Relaxed crystal structures

Ag2SiF6 (C2/m), relaxed in r2SCAN+rVV10:
{"group": "C2/m", "cell": {"a": 9.163, "b": 5.27, "c": 5.912, "beta": 129.05}, "sites": [["Ag", "4i", 0.218, 0, 0.7042], ["Si", "2a", 0, 0, 0], ["F", "4i", 0.2294, 0, 0.3025], ["F", "8j", 0.0447, 0.2274, 0.8481]]}

Li2SiF6 (P321), relaxed in r2SCAN+rVV10:
{"group": "P321", "cell": {"a": 8.122, "c": 4.464}, "sites": [["Li", "3e", 0.3675, 0, 0], ["Li", "3f", 0.7021, 0, 0.5], ["Si", "1a", 0, 0, 0], ["Si", "2d", "1/3", "2/3", 0.5105], ["F", "6g", 0.0944, 0.1979, 0.7852], ["F", "6g", 0.1363, 0.5823, 0.7271], ["F", "6g", 0.2254, 0.4688, 0.2945]]}

LiAgSiF6 (P-31c), relaxed in r2SCAN+rVV10:
{"group": "P-31c", "cell": {"a": 4.944, "c": 10.249}, "sites": [["Li", "2c", "1/3", "2/3", 0.25], ["Ag", "2b", 0, 0, 0], ["Si", "2d", "2/3", "1/3", 0.25], ["F", "12i", 0.0441, 0.394, 0.6554]]}

KNaSiF6 (Pnma), relaxed in r2SCAN+rVV10:
{"group": "Pnma", "cell": {"a": 9.215, "b": 5.336, "c": 9.523}, "sites": [["K", "4c", 0.0254, 0.25, 0.1753], ["Na", "4c", 0.3746, 0.25, 0.9467], ["Si", "4c", 0.2329, 0.25, 0.5771], ["F", "4c", 0.1062, 0.25, 0.4443], ["F", "4c", 0.3572, 0.25, 0.7075], ["F", "8d", 0.1358, 0.0241, 0.6568], ["F", "8d", 0.174, 0.5252, -0.0106]]}

KNaSiF6 (Pnma), relaxed in r2SCAN:
{"group": "Pnma", "cell": {"a": 9.338, "b": 5.394, "c": 9.612}, "sites": [["K", "4c", 0.0215, 0.25, 0.1745], ["Na", "4c", 0.3756, 0.25, 0.9485], ["Si", "4c", 0.2298, 0.25, 0.578], ["F", "4c", 0.1098, 0.25, 0.4423], ["F", "4c", 0.3477, 0.25, 0.7112], ["F", "8d", 0.1306, 0.0268, 0.6537], ["F", "8d", 0.1752, 0.5272, -0.0055]]}

Cs2SiF6 (Fm-3m), relaxed in r2SCAN+rVV10:
{"group": "Fm-3m", "cell": {"a": 8.769}, "sites": [["Cs", "8c", 0.25, 0.25, 0.25], ["Si", "4a", 0, 0, 0], ["F", "24e", 0.1937, 0, 0]]}

Ag2SiF6 (P-3m1), relaxed in r2SCAN+rVV10:
{"group": "P-3m1", "cell": {"a": 5.206, "c": 4.432}, "sites": [["Ag", "2d", "1/3", "2/3", 0.3205], ["Si", "1a", 0, 0, 0], ["F", "6i", 0.1546, 0.8454, 0.7829]]}
